Relaxed structures: Pbam PbZrO3(100) on P4mm PbTiO3(100)

1 cell of PbZrO3(100) on 6 of PbTiO3(100), with [001] along [001]; the film is strained by +0.9% and −1.0% in the plane and +0.3% along its normal. The learned potential PET-MAD placed the film on the substrate, for up to three pairs of terminations. DFT then relaxed up to 6 Å on each side of the interface, with the rest of the substrate held and the rest of the film rigid, and the same atoms of each slab alone.

The interface (O174Pb58Ti30Zr28), relaxed in r2SCAN+rVV10:
290
Lattice="0 8.2659 0 -11.686 0 0 0 0 53.76" pbc="T T F"
O -11.683 2.51 6.524
O -7.788 2.51 6.524
O -3.892 2.51 6.524
O -11.683 6.643 6.524
O -7.788 6.643 6.524
O -3.892 6.643 6.524
O -9.738 0.468 6.634
O -5.842 0.468 6.634
O -1.947 0.468 6.634
O -9.738 4.601 6.634
O -5.842 4.601 6.634
O -1.947 4.601 6.634
Ti -9.741 2.236 6.713
Ti -5.845 2.236 6.713
Ti -1.95 2.236 6.713
Ti -9.741 6.369 6.713
Ti -5.845 6.369 6.713
Ti -1.95 6.369 6.713
Pb -7.791 0.076 8.378
Pb -3.896 0.076 8.378
Pb 0 0.076 8.378
Pb -7.791 4.209 8.378
Pb -3.896 4.209 8.378
Pb 0 4.209 8.378
O -9.738 2.512 8.523
O -5.843 2.512 8.523
O -1.948 2.512 8.523
O -9.738 6.645 8.523
O -5.843 6.645 8.523
O -1.948 6.645 8.523
O -9.74 0.462 10.488
O -5.844 0.462 10.488
O -1.949 0.462 10.488
Ti -9.745 2.227 10.508
Ti -5.849 2.227 10.508
Ti -1.954 2.227 10.508
O -7.79 2.549 10.486
O -3.894 2.549 10.486
O 0.001 2.549 10.486
O -9.74 4.594 10.488
O -5.844 4.594 10.488
O -1.949 4.594 10.488
Ti -9.745 6.36 10.508
Ti -5.849 6.36 10.508
Ti -1.954 6.36 10.508
O -7.79 6.682 10.486
O -3.894 6.682 10.486
O 0.001 6.682 10.486
Pb -7.791 0.016 12.422
Pb -3.895 0.016 12.422
Pb 0 0.016 12.422
O -9.738 2.542 12.422
O -5.843 2.542 12.422
O -1.948 2.542 12.422
Pb -7.791 4.149 12.422
Pb -3.895 4.149 12.422
Pb 0 4.149 12.422
O -9.738 6.676 12.422
O -5.843 6.676 12.422
O -1.948 6.676 12.422
O -9.738 0.443 14.369
O -5.843 0.443 14.369
O -1.948 0.443 14.369
Ti -9.738 2.231 14.369
Ti -5.843 2.231 14.369
Ti -1.948 2.231 14.369
O -7.791 2.542 14.369
O -3.895 2.542 14.369
O 0 2.542 14.369
O -9.738 4.576 14.369
O -5.843 4.576 14.369
O -1.948 4.576 14.369
Ti -9.738 6.364 14.369
Ti -5.843 6.364 14.369
Ti -1.948 6.364 14.369
O -7.791 6.676 14.369
O -3.895 6.676 14.369
O 0 6.676 14.369
Pb -7.791 0.016 16.317
Pb -3.895 0.016 16.317
Pb 0 0.016 16.317
O -9.738 2.542 16.317
O -5.843 2.542 16.317
O -1.948 2.542 16.317
Pb -7.791 4.149 16.317
Pb -3.895 4.149 16.317
Pb 0 4.149 16.317
O -9.738 6.676 16.317
O -5.843 6.676 16.317
O -1.948 6.676 16.317
O -9.738 0.443 18.265
O -5.843 0.443 18.265
O -1.948 0.443 18.265
Ti -9.738 2.231 18.265
Ti -5.843 2.231 18.265
Ti -1.948 2.231 18.265
O -7.791 2.542 18.265
O -3.895 2.542 18.265
O 0 2.542 18.265
O -9.738 4.576 18.265
O -5.843 4.576 18.265
O -1.948 4.576 18.265
Ti -9.738 6.364 18.265
Ti -5.843 6.364 18.265
Ti -1.948 6.364 18.265
O -7.791 6.676 18.265
O -3.895 6.676 18.265
O 0 6.676 18.265
Pb -11.631 0.003 20.188
O -5.833 2.549 20.195
O -9.753 2.567 20.184
O -1.944 2.56 20.215
Pb -11.647 4.141 20.162
Pb -7.802 4.125 20.206
Pb -3.952 4.135 20.166
O -9.753 6.667 20.205
O -5.836 6.701 20.185
O -1.926 6.658 20.226
Pb -7.772 8.262 20.204
Pb -3.924 8.253 20.162
Ti -1.899 2.262 22.146
O -7.807 2.56 22.147
O -5.783 4.579 22.142
O -7.785 6.725 22.146
O -3.864 6.656 22.147
O -9.844 0.439 22.168
O -5.882 0.415 22.157
O -1.911 0.46 22.185
Ti -9.775 2.249 22.226
Ti -5.892 2.2 22.196
O -3.879 2.543 22.168
O -0.019 2.581 22.156
O -9.679 4.538 22.186
Ti -9.707 6.313 22.189
Ti -5.822 6.381 22.227
Ti -1.922 6.384 22.174
O -11.675 6.673 22.214
O -1.918 4.582 22.29
Pb -3.682 0.196 23.874
Pb -4.031 4.157 23.854
Pb -11.409 0.003 24.017
O -5.871 2.567 24.03
O -9.687 6.696 24.042
O -9.741 2.444 24.058
O -1.956 2.524 24.129
Pb -0.21 4.244 24.146
O -5.877 6.612 24.071
O -1.934 6.73 24.119
Pb -7.928 3.81 24.199
Pb -7.747 7.977 24.165
O -1.841 4.569 25.932
O -2.457 0.443 26.007
Zr -2.184 2.49 26.322
Zr -2.141 6.612 26.285
Pb -5.335 0.723 26.628
Pb -5.646 5.185 26.59
O -3.868 6.424 27.188
O -3.864 2.753 27.288
O -6.569 2.288 27.588
O -0.761 2.372 27.624
O -6.487 7.017 27.554
O -0.884 6.918 27.726
O -9.58 6.304 27.751
O -9.344 2.913 28.044
Pb -8.153 1.088 28.753
Pb -8.349 4.886 28.845
O -4.795 0.589 28.899
O -5.334 4.762 28.869
Zr -10.971 6.816 29.003
Zr -11.048 2.678 29.056
Zr -5.18 2.726 29.121
Zr -5.226 6.862 29.226
O -10.664 0.595 29.323
Pb -2.2 0.531 29.448
Pb -2.281 4.739 29.376
O -11.437 4.707 29.455
O -3.491 6.624 30.303
O -3.585 2.845 30.38
O -6.701 2.428 30.485
O -0.794 2.268 30.62
O -9.59 6.398 30.676
O -6.54 6.968 30.69
O -0.749 7.158 30.652
O -9.714 2.915 30.827
Pb -11.069 0.624 31.759
Pb -10.99 4.738 31.79
O -1.986 4.723 31.75
O -2.619 0.59 31.926
Zr -8.091 2.655 32.021
Zr -8.093 6.794 32.018
Zr -2.248 2.654 32.108
Zr -2.248 6.794 32.112
O -8.462 0.589 32.208
Pb -5.128 4.718 32.307
Pb -5.202 0.597 32.352
O -7.752 4.724 32.358
O -3.856 2.909 33.353
O -3.848 6.524 33.36
O -6.633 2.26 33.536
O -0.798 2.488 33.542
O -0.792 6.956 33.542
O -6.642 7.182 33.544
O -9.426 2.919 33.721
O -9.424 6.535 33.722
Pb -8.073 0.587 34.728
O -5.529 4.72 34.72
Pb -8.147 4.733 34.771
O -4.815 0.59 34.867
Zr -11.027 2.647 34.97
Zr -11.026 6.788 34.973
Zr -5.183 2.651 35.061
Zr -5.183 6.791 35.058
O -10.658 0.588 35.159
Pb -2.231 0.581 35.301
O -11.372 4.719 35.312
Pb -2.301 4.729 35.258
O -3.582 2.918 36.309
O -3.577 6.54 36.306
O -0.791 2.261 36.495
O -6.641 2.484 36.488
O -6.633 6.952 36.492
O -0.799 7.188 36.487
O -9.697 2.906 36.675
O -9.69 6.521 36.669
Pb -11.044 0.594 37.678
Pb -10.968 4.71 37.723
O -1.909 4.725 37.669
O -2.619 0.59 37.826
Zr -8.091 2.655 37.922
Zr -8.093 6.794 37.919
Zr -2.248 2.654 38.009
Zr -2.248 6.794 38.013
O -8.462 0.589 38.108
Pb -5.128 4.718 38.207
Pb -5.202 0.597 38.252
O -7.752 4.724 38.259
O -3.856 2.909 39.254
O -3.848 6.524 39.261
O -6.633 2.26 39.437
O -0.798 2.488 39.443
O -0.792 6.956 39.443
O -6.642 7.182 39.445
O -9.426 2.919 39.621
O -9.424 6.535 39.623
Pb -8.073 0.587 40.629
O -5.529 4.72 40.621
Pb -8.147 4.733 40.672
O -4.815 0.59 40.767
Zr -11.027 2.647 40.87
Zr -11.026 6.788 40.873
Zr -5.183 2.651 40.961
Zr -5.183 6.791 40.959
O -10.658 0.588 41.059
Pb -2.231 0.581 41.202
O -11.372 4.719 41.213
Pb -2.301 4.729 41.159
O -3.506 2.824 42.089
O -3.532 6.596 42.123
O -6.685 6.958 42.343
O -0.755 2.263 42.404
O -0.77 7.169 42.389
O -6.564 2.413 42.498
O -9.655 2.909 42.556
O -9.703 6.556 42.607
O -1.864 4.719 43.441
Pb -11.087 0.535 43.506
Pb -11.034 4.75 43.547
O -2.596 0.601 43.725
Zr -8.076 2.645 43.831
Zr -7.996 6.813 43.822
Zr -2.328 2.697 43.854
Zr -2.402 6.766 43.885
O -8.531 0.587 44.023
Pb -5.191 0.953 44.295
O -7.936 4.717 44.295
O -3.998 2.949 44.939
O -3.813 6.275 45.119
O -0.832 6.822 45.3
O -6.805 2.173 45.447
O -0.895 2.662 45.37
O -6.817 7.201 45.449
O -9.55 2.803 45.633
O -9.559 6.648 45.67
Pb -5.07 4.708 45.785
Pb -7.963 0.536 46.44
Pb -8.499 4.748 46.511
Zr -11.2 2.633 46.645
Zr -11.222 6.823 46.653
O -11.13 0.594 47.176
O -11.041 4.716 47.238
